Relaxed crystal structures

Hf4BC3 (Pm-3m), no spin, relaxed in r2SCAN:
{"group": "Pm-3m", "cell": {"a": 4.68}, "sites": [["B", "1a", 0, 0, 0], ["C", "3c", 0, 0.5, 0.5], ["Hf", "1b", 0.5, 0.5, 0.5], ["Hf", "3d", 0.5, 0, 0]]}

Ga2Hf5N3 (R-3m), relaxed in PBEsol:
{"group": "R-3m", "cell": {"a": 3.173, "c": 49.392}, "sites": [["Ga", "6c", 0, 0, 0.0966], ["Hf", "3a", 0, 0, 0], ["Hf", "6c", 0, 0, 0.1921], ["Hf", "6c", 0, 0, 0.2809], ["N", "3b", 0, 0, 0.5], ["N", "6c", 0, 0, 0.3595]]}
